Relaxed surfaces of Lu6Nb2C7 (Fm-3m)

Miller indices refer to the conventional cell with roughly a = 9.5 Å. A slab's termination, or an adsorbate's site, needn't be the most stable one. Unless it was free, the lattice is the bulk crystal's, which may come from another functional.

A (100) slab (21 C, 18 Lu and 6 Nb atoms, net moment 0.5 μB), relaxed in r2SCAN with the first 15 atoms held:
45
Lattice="6.6979 0 0 0 6.6979 0 0 0 27.1518" pbc="T T F"
Nb 3.349 0 12.428
C 1.674 1.674 12.428
C 5.023 1.674 12.428
Nb 0 3.349 12.428
Lu 3.349 3.349 12.356
C 1.674 5.023 12.428
C 5.023 5.023 12.428
Lu 0 0 12.499
C 0 0 14.796
C 3.349 0 14.796
Lu 1.624 1.624 14.796
Lu 5.074 1.624 14.796
C 0 3.349 14.796
Lu 1.624 5.074 14.796
Lu 5.074 5.074 14.796
Lu 0 0 7.28
Lu 3.349 3.349 7.581
C 1.653 1.653 7.682
C 5.045 1.653 7.682
C 1.653 5.045 7.682
C 5.045 5.045 7.682
Nb 3.349 0 7.915
Nb 0 3.349 7.915
C 3.349 0 9.96
C 0 3.349 9.96
C 3.349 3.349 10.026
Lu 1.732 1.732 10.052
Lu 4.966 1.732 10.052
Lu 1.732 4.966 10.052
Lu 4.966 4.966 10.052
Lu 0 0 17.097
Nb 3.349 0 17.215
C 1.675 1.675 17.196
C 5.023 1.675 17.196
Nb 0 3.349 17.215
Lu 3.349 3.349 17.242
C 1.675 5.023 17.196
C 5.023 5.023 17.196
C 3.349 0 19.347
C 0 3.349 19.347
Lu 1.742 1.742 19.539
Lu 4.956 1.742 19.539
Lu 1.742 4.956 19.539
Lu 4.956 4.956 19.539
C 3.349 3.349 19.604

A (311) slab (28 C, 24 Lu and 8 Nb atoms, net moment 1.7 μB), relaxed in r2SCAN with the first 23 atoms held:
60
Lattice="6.6979 0 0 -3.3489 11.1072 0 0 0 26.0147" pbc="T T F"
Lu 3.349 2.05 11.125
Nb 0 2.019 11.19
Lu -1.725 7.619 11.212
Lu 1.725 7.619 11.212
C 1.674 3.534 11.904
C 5.023 3.534 11.904
C 0 9.088 11.904
C 3.349 9.088 11.904
Nb 3.349 5.049 12.618
Lu -1.725 10.557 12.596
Lu 1.725 10.557 12.596
Lu 0 5.018 12.683
C 0 1.01 13.332
C -1.674 6.563 13.332
C 1.674 6.563 13.332
Nb 0 8.078 14.046
Lu 3.349 8.108 13.981
Lu 1.624 2.57 14.068
Lu 5.074 2.57 14.068
C 0 4.039 14.76
C 3.349 4.039 14.76
C -1.674 9.593 14.76
C 1.674 9.593 14.76
Lu 0 8.868 7.342
C 0 10.957 7.893
Lu 1.758 1.488 8.353
Lu 4.94 1.488 8.353
Nb 3.349 6.928 8.685
C -0.753 7.024 8.827
C 0.753 7.024 8.827
C 3.349 2.982 8.949
C -1.554 8.263 8.937
C 1.554 8.263 8.937
C 0 2.831 9.174
Lu 1.692 4.431 9.624
Lu 5.006 4.431 9.624
Lu 3.349 9.942 9.745
Nb 0 10.306 9.941
C 3.349 6.027 10.421
C 1.703 0.453 10.451
C 4.995 0.453 10.451
Lu -1.643 5.553 15.427
Lu 1.643 5.553 15.427
Nb 3.349 10.999 15.382
Lu 0 11.093 15.546
C 1.795 1.639 16.282
C 4.903 1.639 16.282
C 0 7.037 16.347
Nb 3.349 3.071 16.61
Lu 0 3.044 16.849
Lu -1.648 8.677 16.983
Lu 1.648 8.677 16.983
C 3.349 10.295 17.467
C 1.604 4.645 17.665
C 5.094 4.645 17.665
C 0 10.196 17.74
Nb 0 5.858 18.035
Lu 1.669 0.461 18.256
Lu 5.028 0.461 18.256
Lu 3.349 5.693 18.601

A (211) slab (42 C, 36 Lu and 12 Nb atoms, net moment 4.5 μB), relaxed in r2SCAN with the first 38 atoms held:
90
Lattice="6.6979 0 0 0 16.4064 0 0 0 26.8411" pbc="T T F"
Lu 1.624 1.409 11.516
Lu 5.074 1.409 11.516
C 1.674 5.469 11.487
C 5.023 5.469 11.487
Lu 1.725 9.529 11.458
Lu 4.973 9.529 11.458
C 1.674 13.672 11.487
C 5.023 13.672 11.487
Lu 3.349 6.877 12.395
C 0 2.734 12.454
C 3.349 2.734 12.454
Nb 0 6.836 12.454
C 3.349 10.938 12.454
Nb 0 15.039 12.454
Lu 3.349 14.998 12.512
C 1.674 0 13.421
C 5.023 0 13.421
Lu 1.624 4.06 13.391
Lu 5.074 4.06 13.391
C 1.674 8.203 13.421
C 5.023 8.203 13.421
Lu 1.725 12.346 13.45
Lu 4.973 12.346 13.45
Lu 0 1.409 14.329
Nb 3.349 1.367 14.387
C 0 5.469 14.387
Lu 0 9.529 14.446
Nb 3.349 9.57 14.387
C 0 13.672 14.387
C 3.349 13.672 14.387
Lu 1.725 14.998 15.325
Lu 4.973 14.998 15.325
C 1.674 2.734 15.354
C 5.023 2.734 15.354
Lu 1.624 6.877 15.383
Lu 5.074 6.877 15.383
C 1.674 10.938 15.354
C 5.023 10.938 15.354
Lu 1.649 12.342 7.718
Lu 4.984 12.38 7.681
C 1.309 8.503 7.822
Lu 3.76 3.329 7.892
C 1.82 2.135 8.135
C 6.682 13.641 8.454
Lu 3.236 9.56 8.563
C 3.323 13.533 8.638
Nb 6.662 1.386 8.854
C 3.434 5.24 8.877
Nb 0.104 9.6 8.913
C 5.204 2.583 9.409
C 1.745 2.658 9.362
Lu 1.744 6.842 9.442
C 5.011 10.899 9.406
Lu 1.637 14.939 9.495
Lu 5.019 14.932 9.513
Lu 4.977 6.782 9.577
C 1.638 10.937 9.569
C 6.696 0.044 10.371
C 3.378 8.166 10.366
C 0.007 8.21 10.51
Lu 6.67 12.364 10.486
Lu 6.683 4.041 10.57
Nb 3.302 12.312 10.596
Nb 3.32 4.296 10.727
Nb 6.669 12.11 16.114
Nb 6.651 4.094 16.245
C 3.356 8.197 16.331
Lu 3.334 12.366 16.271
Lu 3.321 4.043 16.355
C 0.029 8.241 16.475
C 3.348 16.362 16.47
Lu 1.67 1.474 17.328
Lu 4.986 1.467 17.346
C 4.987 5.469 17.272
Lu 1.628 9.624 17.264
C 1.662 5.507 17.435
Lu 5.093 9.564 17.399
C 1.855 13.824 17.432
C 5.094 13.748 17.479
Nb 3.453 6.806 17.928
C 0.085 11.167 17.964
Nb 3.313 15.02 17.987
C 6.672 2.874 18.203
Lu 6.585 6.846 18.278
C 3.333 2.766 18.387
C 5.169 14.271 18.706
Lu 0.411 13.077 18.949
C 4.658 7.903 19.019
Lu 4.998 4.064 19.123
Lu 1.635 4.027 19.16
